Relaxed surfaces of Sc4MgMn (F-43m)

Miller indices refer to the conventional cell with roughly a = 12.6 Å. A slab's termination, or an adsorbate's site, needn't be the most stable one. Unless it was free, the lattice is the bulk crystal's, which may come from another functional.

A (111) slab (8 Mg, 8 Mn and 32 Sc atoms), relaxed in PBEsol with the first 17 atoms held:
48
Lattice="8.9144 0 0 -4.4572 7.7201 0 0 0 27.8406" pbc="T T F"
Sc 0 5.147 11.932
Sc 0 2.048 12.135
Sc -2.684 6.696 12.135
Sc 2.684 6.696 12.135
Sc 4.457 0.666 13.112
Sc 2.806 3.527 13.112
Sc 6.109 3.527 13.112
Mn 4.457 2.573 14.729
Mg 0 3.463 14.808
Mg -1.458 5.988 14.808
Mg 1.458 5.988 14.808
Sc 1.774 1.024 15.031
Sc 7.141 1.024 15.031
Sc 4.457 5.672 15.031
Sc 4.457 0.699 16.56
Sc 2.834 3.511 16.56
Sc 6.081 3.511 16.56
Mg 1.482 0.856 7.31
Mg 7.432 0.856 7.31
Mg 4.457 6.009 7.31
Mn 0 5.147 7.657
Sc 4.457 0.463 7.986
Sc 2.63 3.629 7.986
Sc 6.285 3.629 7.986
Sc 0 3.259 9.311
Sc -1.635 6.091 9.311
Sc 1.635 6.091 9.311
Mg 0 0 9.806
Sc 2.782 1.606 10.422
Sc 6.132 1.606 10.422
Sc 4.457 4.507 10.422
Mn -2.074 3.949 10.75
Mn 2.074 3.949 10.75
Mn 0 7.542 10.75
Mg 0 5.147 17.243
Sc 0 1.867 17.711
Sc -2.84 6.786 17.711
Sc 2.84 6.786 17.711
Mn 2.863 1.653 18.482
Mn 6.052 1.653 18.482
Mn 4.457 4.415 18.482
Sc -1.911 4.043 19.378
Sc 1.911 4.043 19.378
Sc 0 7.353 19.378
Sc 1.651 0.953 20.209
Sc 7.263 0.953 20.209
Sc 4.457 5.813 20.209
Sc 4.457 2.573 20.298

A (111) slab (8 Mg, 8 Mn and 32 Sc atoms), relaxed in PBEsol with the first 20 atoms held:
48
Lattice="8.9144 0 0 -4.4572 7.7201 0 0 0 27.9287" pbc="T T F"
Sc 0 3.24 11.281
Sc -1.651 6.1 11.281
Sc 1.651 6.1 11.281
Mn 0 5.147 12.897
Mg 1.458 0.842 12.977
Mg 7.457 0.842 12.977
Mg 4.457 6.037 12.977
Sc 4.457 0.525 13.2
Sc 2.684 3.597 13.2
Sc 6.231 3.597 13.2
Sc 0 3.272 14.729
Sc -1.623 6.084 14.729
Sc 1.623 6.084 14.729
Mg 0 0 15.357
Sc 2.806 1.62 15.863
Sc 6.109 1.62 15.863
Sc 4.457 4.48 15.863
Mn -2.036 3.971 16.223
Mn 2.036 3.971 16.223
Mn 0 7.498 16.223
Sc 1.582 0.913 7.557
Sc 7.333 0.913 7.557
Sc 4.457 5.894 7.557
Mg 4.457 2.573 7.819
Sc -1.657 4.19 8.566
Sc 1.657 4.19 8.566
Sc 0 7.061 8.566
Mn 0 2.31 9.065
Mn -2.457 6.565 9.065
Mn 2.457 6.565 9.065
Sc 0 0 10.157
Sc 2.697 1.557 10.247
Sc 6.217 1.557 10.247
Sc 4.457 4.606 10.247
Sc 0 5.147 17.42
Sc 0 2.041 17.609
Sc -2.69 6.7 17.609
Sc 2.69 6.7 17.609
Sc 4.457 0.695 18.533
Sc 2.83 3.513 18.533
Sc 6.084 3.513 18.533
Mn 4.457 2.573 20.071
Sc 1.798 1.038 20.168
Sc 7.116 1.038 20.168
Sc 4.457 5.644 20.168
Mg 0 3.473 20.359
Mg -1.45 5.984 20.359
Mg 1.45 5.984 20.359

A (100) slab (8 Mg, 8 Mn and 32 Sc atoms), relaxed in PBEsol with the first 19 atoms held:
48
Lattice="8.9144 0 0 0 8.9144 0 0 0 26.8259" pbc="T T F"
Sc 2.684 2.684 11.633
Sc 6.231 2.684 11.633
Sc 2.684 6.231 11.633
Sc 6.231 6.231 11.633
Sc 4.457 0 12.449
Sc 0 1.623 12.781
Sc 0 7.291 12.781
Mn 2.036 0 13.072
Mn 6.878 0 13.072
Mg 1.458 4.457 13.753
Mg 7.457 4.457 13.753
Sc 4.457 4.457 14.141
Sc 2.806 1.651 14.784
Sc 6.109 1.651 14.784
Sc 2.806 7.263 14.784
Sc 6.109 7.263 14.784
Sc 0 0 15.428
Mg 0 2.999 15.815
Mg 0 5.915 15.815
Mg 2.948 0 7.221
Mg 5.966 0 7.221
Sc 0 0 8.106
Sc 1.637 2.778 8.644
Sc 7.277 2.778 8.644
Sc 1.637 6.137 8.644
Sc 7.277 6.137 8.644
Mg 4.457 1.478 9.387
Mg 4.457 7.436 9.387
Sc 4.457 4.457 9.634
Mn 0 1.856 10.063
Mn 0 7.059 10.063
Sc 1.778 0 10.486
Sc 7.136 0 10.486
Sc 0 4.457 10.803
Sc 2.861 4.457 16.522
Sc 6.053 4.457 16.522
Mn 4.457 2.289 16.851
Mn 4.457 6.626 16.851
Sc 4.457 0 17.172
Sc 1.91 1.881 17.889
Sc 7.005 1.881 17.889
Sc 1.91 7.033 17.889
Sc 7.005 7.033 17.889
Mn 2.32 4.457 18.656
Mn 6.594 4.457 18.656
Sc 0 4.457 18.942
Sc 4.457 2.982 19.269
Sc 4.457 5.932 19.269

A (311) slab (12 Mg, 12 Mn and 48 Sc atoms), relaxed in PBEsol with the first 27 atoms held:
72
Lattice="8.9144 0 0 -4.4572 14.7829 0 0 0 25.8873" pbc="T T F"
Sc 0 0.979 10.835
Sc -1.651 11.945 11.251
Sc 1.651 11.945 11.251
Mg 4.457 10.286 11.609
Sc 2.684 5.636 11.761
Sc 6.231 5.636 11.761
Sc -1.623 8.553 11.867
Sc 1.623 8.553 11.867
Mn 0 10.519 12.471
Sc 4.457 13.165 12.537
Sc 2.806 0.15 12.659
Sc 6.109 0.15 12.659
Mg 1.458 3.127 12.923
Mg 7.457 3.127 12.923
Sc 4.457 2.962 13.274
Sc 0 6.105 13.252
Sc 4.457 7.715 13.644
Sc -2.684 10.491 14.05
Sc 2.684 10.491 14.05
Sc 0 12.443 14.068
Mg 0 0.93 14.167
Mn -2.036 7.449 14.208
Mn 2.036 7.449 14.208
Mn 4.457 0.116 14.536
Sc 0 9.042 14.636
Sc 2.806 5.226 15.052
Sc 6.109 5.226 15.052
Mg 4.457 2.057 7.69
Sc 1.621 3.829 7.705
Sc 7.293 3.829 7.705
Sc 1.613 0.632 8.186
Sc 7.302 0.632 8.186
Sc -1.598 12.571 8.301
Sc 1.598 12.571 8.301
Mn 0 2.492 8.742
Mg -2.963 9.847 8.881
Mg 2.963 9.847 8.881
Sc -1.64 6.828 9.006
Sc 1.64 6.828 9.006
Sc 4.457 4.924 9.099
Sc 4.457 12.71 9.446
Sc 0 9.75 9.667
Sc 0 14.62 9.929
Sc 2.753 2.566 10.295
Sc 6.162 2.566 10.295
Sc 0 4.432 10.346
Mg 4.457 7.687 10.288
Mn -2.523 14.03 10.274
Mn 2.523 14.03 10.274
Mn 0 7.043 10.617
Mn 4.457 9.438 15.388
Sc 2.832 1.989 15.46
Sc 6.082 1.989 15.46
Mg 0 3.507 15.517
Sc -2.524 13.83 15.465
Sc 2.524 13.83 15.465
Sc 0 6.443 16.174
Sc 2.74 8.194 16.535
Sc 6.175 8.194 16.535
Sc 4.457 11.417 16.609
Mn 4.457 3.732 16.821
Mg -1.446 11.215 16.848
Mg 1.446 11.215 16.848
Sc 0 14.339 17.082
Sc 0 0.843 17.543
Mn 2.371 1.196 17.479
Mn 6.543 1.196 17.479
Sc 1.897 3.647 17.853
Sc 7.018 3.647 17.853
Sc 4.457 5.551 17.861
Mg 0 8.813 18.141
Sc 4.457 2.057 18.763

A (110) slab (12 Mg, 12 Mn and 48 Sc atoms), relaxed in PBEsol with the first 24 atoms held:
72
Lattice="8.9144 0 0 0 12.6069 0 0 0 26.8138" pbc="T T F"
Mg 4.457 2.121 11.907
Sc 2.806 9.455 12.101
Sc 6.109 9.455 12.101
Sc 0 11.459 12.073
Sc 1.774 6.303 12.223
Sc 7.141 6.303 12.223
Mn 0 1.44 12.486
Mn 4.457 7.743 12.87
Sc 2.684 0 13.133
Sc 6.231 0 13.133
Sc 1.651 3.152 13.255
Sc 7.263 3.152 13.255
Sc 4.457 5.156 13.283
Mg 0 8.424 13.449
Sc 0 0.816 14.907
Sc 4.457 2.508 14.907
Mn 2.421 4.864 14.907
Mn 6.494 4.864 14.907
Sc 0 5.487 14.907
Sc 2.834 7.451 14.907
Sc 6.081 7.451 14.907
Sc 4.457 10.099 14.907
Mg 1.458 10.486 14.907
Mg 7.457 10.486 14.907
Mg 0 8.731 7.342
Sc 4.457 5.185 7.692
Sc 1.557 3.077 7.777
Sc 7.358 3.077 7.777
Sc 2.38 12.475 7.914
Sc 6.534 12.475 7.914
Mn 4.457 7.178 8.267
Mn 0 1.521 8.473
Mg 4.457 2.044 8.719
Sc 1.732 6.364 8.848
Sc 7.182 6.364 8.848
Sc 2.817 9.32 8.901
Sc 6.098 9.32 8.901
Sc 0 11.335 9.049
Mn 2.083 11.218 10.323
Mn 6.831 11.218 10.323
Sc 0 3.887 10.432
Mg 3.006 4.151 10.4
Mg 5.909 4.151 10.4
Sc 4.457 11.804 10.403
Sc 1.648 1.22 10.488
Sc 7.266 1.22 10.488
Sc 4.457 7.039 10.548
Sc 0 8.64 10.45
Sc 1.711 3.076 16.543
Sc 7.204 3.076 16.543
Mg 0 8.428 16.546
Sc 2.818 0.007 16.578
Sc 6.096 0.007 16.578
Sc 4.457 4.969 16.616
Mn 4.457 7.481 17.123
Sc 1.866 6.139 17.416
Sc 7.048 6.139 17.416
Sc 0 11.605 17.359
Mn 0 1.559 17.598
Sc 2.772 9.386 17.626
Sc 6.143 9.386 17.626
Mg 4.457 2.005 18.163
Mn 2.125 11.36 18.751
Mn 6.789 11.36 18.751
Sc 0 3.716 18.968
Sc 4.457 7.106 19.249
Sc 4.457 11.541 19.346
Sc 1.659 0.986 19.409
Sc 7.255 0.986 19.409
Mg 2.967 4.145 19.54
Mg 5.947 4.145 19.54
Sc 0 10.348 19.833
